Relaxed surfaces of MgAl2O4 (Fd-3m)

Miller indices refer to the conventional cell with roughly a = 8.1 Å. A slab's termination, or an adsorbate's site, needn't be the most stable one. Unless it was free, the lattice is the bulk crystal's, which may come from another functional.

A (100) slab (24 Al, 12 Mg and 48 O atoms), relaxed in r2SCAN+rVV10 with the first 30 atoms held:
84
Lattice="5.7065 0 0 0 11.413 0 0 0 26.4254" pbc="T T F"
Mg 2.853 4.28 11.195
Mg 2.853 9.986 11.195
O 1.273 1.427 12.095
O 4.434 1.427 12.095
O 1.273 7.133 12.095
O 4.434 7.133 12.095
Al 0 0 12.204
Al 0 2.853 12.204
Al 0 5.707 12.204
Al 0 8.56 12.204
O 1.273 4.28 12.313
O 4.434 4.28 12.313
O 1.273 9.986 12.313
O 4.434 9.986 12.313
Mg 2.853 1.427 13.213
Mg 2.853 7.133 13.213
O 0 3.007 14.113
O 0 5.552 14.113
O 0 8.714 14.113
O 0 11.259 14.113
Al 1.427 4.28 14.221
Al 4.28 4.28 14.221
Al 1.427 9.986 14.221
Al 4.28 9.986 14.221
O 2.853 3.007 14.33
O 2.853 5.552 14.33
O 2.853 8.714 14.33
O 2.853 11.259 14.33
Mg 0 1.427 15.23
Mg 0 7.133 15.23
O 1.66 4.28 8.044
O 4.047 4.28 8.044
O 1.575 9.986 8.013
O 4.132 9.986 8.013
Mg 0 0.014 8.231
O 1.594 1.333 8.238
O 4.112 1.333 8.238
O 1.594 7.227 8.238
O 4.112 7.227 8.238
Mg 0 8.546 8.231
Al 2.853 2.911 8.271
Al 2.853 5.649 8.271
Al 2.853 8.619 8.338
Al 2.853 11.354 8.338
Mg 0 4.28 8.991
O 2.853 0.167 10.149
O 2.853 2.675 10.105
O 2.853 5.884 10.105
O 2.853 8.393 10.149
O 0 0.201 10.239
Al 1.414 1.449 10.213
Al 4.293 1.449 10.213
Al 1.414 7.111 10.213
Al 4.293 7.111 10.213
O 0 8.358 10.239
O 0 2.736 10.281
O 0 5.824 10.281
O 1.635 9.986 16.086
Al 2.859 0.006 16.209
O 1.55 4.28 16.164
O 4.14 4.28 16.175
Al 2.859 8.553 16.209
O 4.157 9.986 16.226
O 1.567 1.363 16.31
O 4.094 1.4 16.289
Al 2.84 2.892 16.293
Al 2.84 5.668 16.293
O 1.567 7.197 16.31
O 4.094 7.16 16.289
Mg 0.219 9.986 17.28
Mg 0.004 4.28 17.489
Al 1.375 1.416 18.145
Al 4.281 1.466 18.124
Al 1.375 7.143 18.145
Al 4.281 7.093 18.124
O 2.765 0.103 18.213
O 2.827 2.579 18.166
O 2.827 5.98 18.166
O 2.764 8.457 18.213
O 5.47 0.072 18.439
O 5.704 2.54 18.361
O 5.704 6.02 18.362
O 5.469 8.489 18.439
Mg 3.883 9.986 18.69

A (100) slab (24 Al, 12 Mg and 48 O atoms), relaxed in r2SCAN+rVV10:
84
Lattice="8.0702 0 0 0 8.0702 0 0 0 26.4254" pbc="T T F"
Mg 7.772 0.29 7.792
O 1.941 0.211 8.002
O 3.799 1.82 8.027
O 6.243 4.264 8.028
O 7.852 6.122 8.002
O 0.082 2.162 8.192
O 5.9 7.981 8.192
Al 3.917 0.033 8.273
Al 2.024 2.07 8.28
O 1.801 3.933 8.259
Al 8.03 4.145 8.273
Al 5.992 6.039 8.28
O 4.129 6.262 8.258
Mg 5.027 3.035 8.919
Mg 1.189 6.873 9.102
O 7.956 0.105 10.123
O 1.86 2.147 10.119
O 0.088 3.954 10.115
O 5.915 6.204 10.119
O 4.107 7.976 10.115
Al 6.01 0.036 10.16
O 6.132 1.933 10.237
Al 8.028 2.051 10.159
Al 2.039 4.032 10.152
O 3.952 4.114 10.245
Al 4.029 6.025 10.151
O 2.16 5.901 10.333
Mg 2.998 1.033 11.207
Mg 7.023 5.057 11.204
O 6.176 0.113 12.048
O 7.95 1.888 12.047
O 2.142 4.124 12.088
O 3.94 5.921 12.088
Al 0.005 8.054 12.149
Al 6.045 2.026 12.164
Al 4.047 4.024 12.166
Al 2.028 6.032 12.203
O 4.151 2.121 12.291
O 5.947 3.917 12.309
O 0.105 6.157 12.284
O 1.892 7.944 12.273
Mg 0.989 3.023 13.186
Mg 5.058 7.058 13.187
O 5.942 2.122 14.089
O 4.155 3.909 14.1
O 1.897 6.156 14.082
O 0.1 7.952 14.064
Al 4.019 1.997 14.17
Al 6.042 4.019 14.224
Al 0.002 6.061 14.209
Al 2 8.059 14.206
O 3.905 0.089 14.285
O 2.107 1.885 14.285
O 7.941 4.148 14.325
O 6.167 5.923 14.326
Mg 7.095 1.022 15.169
Mg 3.049 5.068 15.166
O 3.887 1.866 16.04
O 2.096 0.079 16.128
O 7.985 5.968 16.136
Al 2.018 1.99 16.221
Al 0.037 4.071 16.213
O 6.161 4.14 16.25
Al 6.089 6.087 16.214
Al 4.008 8.067 16.22
O 0.132 2.169 16.253
O 1.94 3.94 16.258
O 4.188 6.182 16.254
O 5.959 7.989 16.258
Mg 4.858 2.838 17.271
Mg 1.02 7.07 17.454
Al 6.088 0.11 18.1
Al 0.055 2.004 18.093
O 1.918 2.227 18.115
Al 2.13 4.068 18.1
Al 4.023 6.105 18.093
O 4.246 7.968 18.114
O 0.147 3.946 18.181
O 5.965 6.197 18.181
O 7.874 0.229 18.345
O 2.248 5.855 18.346
O 6.266 2.087 18.371
O 4.106 4.246 18.371
Mg 6.345 4.325 18.581

A (100) slab (12 Al, 6 Mg and 24 O atoms), relaxed in r2SCAN+rVV10 with the first 14 atoms held:
42
Lattice="5.7065 0 0 0 5.7065 0 0 0 25.5255" pbc="T T F"
O 3.007 2.853 11.195
O 5.552 2.853 11.195
Al 4.28 1.427 11.304
Al 4.28 4.28 11.304
O 3.007 0 11.413
O 5.552 0 11.413
Mg 1.427 2.853 12.313
O 4.28 1.273 13.213
O 4.28 4.434 13.213
Al 0 0 13.322
Al 2.853 0 13.322
O 1.427 1.273 13.431
O 1.427 4.434 13.431
Mg 4.28 2.853 14.33
O 0.233 0 7.185
O 2.62 0 7.185
Al 1.427 1.345 7.389
O 0.261 2.853 7.368
O 2.593 2.853 7.368
Al 1.427 4.362 7.389
Mg 4.28 0 8.09
Al 2.869 2.853 9.245
Al 5.69 2.853 9.245
O 1.427 1.602 9.261
O 1.427 4.104 9.261
O 4.28 1.565 9.396
O 4.28 4.142 9.396
Mg 1.427 0 10.264
O 0.163 0 15.295
O 2.69 0 15.295
Al 1.427 1.414 15.293
Al 1.427 4.293 15.293
O 0.178 2.853 15.445
O 2.676 2.853 15.445
Mg 4.28 0 16.44
Al 2.928 2.853 17.257
Al 5.632 2.853 17.257
O 1.427 1.628 17.376
O 1.427 4.078 17.376
O 4.28 1.632 17.501
O 4.28 4.074 17.501
Mg 1.427 0 18.368

A (311) slab (20 Al, 10 Mg and 40 O atoms), relaxed in r2SCAN+rVV10 with the first 26 atoms held:
70
Lattice="5.7065 0 0 -2.8533 9.4632 0 0 0 26.4863" pbc="T T F"
O 0.154 8.556 11.007
O 2.699 8.556 11.007
Al 4.28 0.43 11.517
O -0.154 1.767 12.027
O 3.007 1.767 12.027
O 1.427 6.638 12.092
O -1.427 6.545 12.289
Mg 1.427 4.732 12.429
Al 4.28 3.011 12.733
Al 0 7.743 12.733
Al 2.853 7.743 12.733
Mg 1.427 1.29 13.038
O 1.427 8.94 13.177
O -0.154 4.255 13.44
O 3.007 4.255 13.44
O -1.427 8.847 13.375
Al -1.427 5.592 13.95
O 4.28 2.337 14.526
O -0.154 6.929 14.46
O 3.007 6.929 14.46
O 1.427 2.244 14.723
Mg 4.28 0.43 14.863
Al 0 3.441 15.167
Al 2.853 3.441 15.167
Al -1.427 8.173 15.167
Mg 1.427 6.452 15.471
O 2.835 1.541 6.997
O -1.407 5.759 7.277
Mg 4.263 3.861 7.501
O 1.465 5.728 7.467
Al 1.697 2.29 8.017
Al -0.023 6.742 7.961
Al 2.94 6.787 7.978
Mg 3.756 0.353 8.179
O 0.216 3.259 8.349
O -1.358 8.002 8.257
O 1.447 7.994 8.417
O 2.78 3.547 8.691
Al 1.467 4.792 9.096
O 1.498 1.435 9.611
O 0.177 6.031 9.655
O 2.711 6.099 9.683
O 4.287 1.363 9.8
Mg -1.457 8.947 9.968
Al 0 2.523 10.304
Al 2.884 2.604 10.377
Al 1.436 7.322 10.356
O 1.38 3.745 10.7
Mg -1.411 5.573 10.67
O 4.311 3.662 10.903
O 4.257 4.645 15.604
O 1.424 4.541 15.718
O -2.697 9.419 15.765
O -0.183 9.435 15.758
Al 1.477 1.226 16.419
O 0.177 2.576 16.869
O 2.704 2.662 16.936
O -1.471 7.491 16.943
O 1.537 7.335 17.186
Al 1.375 3.907 17.478
Mg -1.61 5.602 17.465
Al 2.797 8.701 17.453
Mg 4.308 2.057 17.87
Al -0.066 8.579 17.942
O 1.369 0.296 18.02
O 4.266 0.197 18.108
O 0.008 4.838 18.165
O 2.454 5.06 18.38
Al 1.063 6.217 18.583
O 0.081 7.425 19.284

A (110) slab (32 Al, 16 Mg and 64 O atoms), relaxed in r2SCAN+rVV10:
112
Lattice="8.0702 0 0 0 11.413 0 0 0 25.733" pbc="T T F"
O 7.547 3.414 7.21
O 0.523 7.999 7.21
O 4.235 4.224 7.392
O 3.835 7.189 7.392
Al 6.017 4.106 7.56
Al 2.054 7.307 7.56
Mg 7.014 1.599 8.419
Mg 0.877 4.147 8.43
Mg 7.193 7.266 8.43
Mg 1.057 9.814 8.419
O 5.779 0.023 8.518
Al 4.035 5.707 8.541
O 2.291 11.39 8.518
O 2.16 2.764 8.64
O 6.034 5.583 8.598
O 2.036 5.83 8.598
O 5.91 8.649 8.64
Al 3.877 3.052 8.83
Al 4.193 8.361 8.83
Al 4.035 0 8.892
O 5.726 2.937 8.913
O 2.344 8.476 8.913
Al 1.939 1.406 9.829
Al 6.131 10.007 9.829
O 3.855 1.473 9.874
O 4.215 9.94 9.874
O 0.078 1.427 10.021
O 4.119 4.425 9.99
O 3.951 6.988 9.99
O 7.992 9.986 10.021
Al 6.025 4.329 10.187
O 7.93 4.291 10.183
O 0.14 7.122 10.183
Al 2.045 7.084 10.187
Al 0 0 11.325
O 1.895 0.155 11.328
O 6.175 11.258 11.328
Mg 5.089 1.447 11.401
O 1.883 2.696 11.388
Al 0.01 2.869 11.421
Al 8.061 8.544 11.421
O 6.187 8.717 11.388
Mg 2.982 9.966 11.401
O 6.161 3.037 11.546
Al 0 5.707 11.491
O 1.91 8.376 11.546
Mg 2.989 4.273 11.552
O 6.18 5.569 11.554
O 1.89 5.844 11.554
Mg 5.081 7.14 11.552
O 0.1 1.407 12.616
O 7.97 10.006 12.616
Al 2.039 1.422 12.744
Al 6.032 9.991 12.744
O 7.983 4.275 12.764
O 0.087 7.138 12.764
O 3.948 1.432 12.969
Al 6.074 4.284 12.989
Al 1.996 7.129 12.989
O 4.123 9.981 12.969
O 4.135 4.299 13.117
O 3.935 7.114 13.117
Al 4.035 0 14.242
O 2.145 0.137 14.179
Mg 7.024 1.434 14.181
O 2.125 2.67 14.187
O 5.945 8.743 14.187
Mg 1.046 9.979 14.181
O 5.925 11.276 14.179
Al 4.045 2.838 14.312
O 5.918 3.01 14.345
Mg 1.054 4.26 14.332
Mg 7.017 7.153 14.332
O 2.152 8.403 14.345
Al 4.026 8.575 14.312
O 5.93 5.552 14.405
Al 4.035 5.707 14.408
O 2.14 5.861 14.405
Al 1.99 1.378 15.546
O 3.895 1.416 15.55
O 4.175 9.997 15.55
Al 6.081 10.035 15.546
O 0.084 1.282 15.743
O 4.113 4.279 15.713
O 3.957 7.134 15.713
O 7.986 10.132 15.743
O 7.89 4.234 15.859
Al 5.974 4.3 15.904
Al 2.096 7.113 15.904
O 0.18 7.18 15.859
O 1.691 2.77 16.82
Al 0 5.707 16.841
O 6.379 8.643 16.82
Al 7.912 2.654 16.903
Al 0.158 8.759 16.903
O 1.999 0.124 17.135
O 6.195 2.942 17.093
O 1.875 8.471 17.093
O 6.071 11.289 17.135
Al 0 0 17.192
O 1.744 5.684 17.215
O 6.326 5.729 17.215
Mg 4.912 1.559 17.303
Mg 2.978 4.107 17.314
Mg 5.092 7.306 17.314
Mg 3.158 9.854 17.303
Al 1.981 1.601 18.173
Al 6.089 9.812 18.173
O 0.2 1.483 18.341
O 7.87 9.93 18.341
O 3.512 2.292 18.523
O 4.558 9.121 18.523
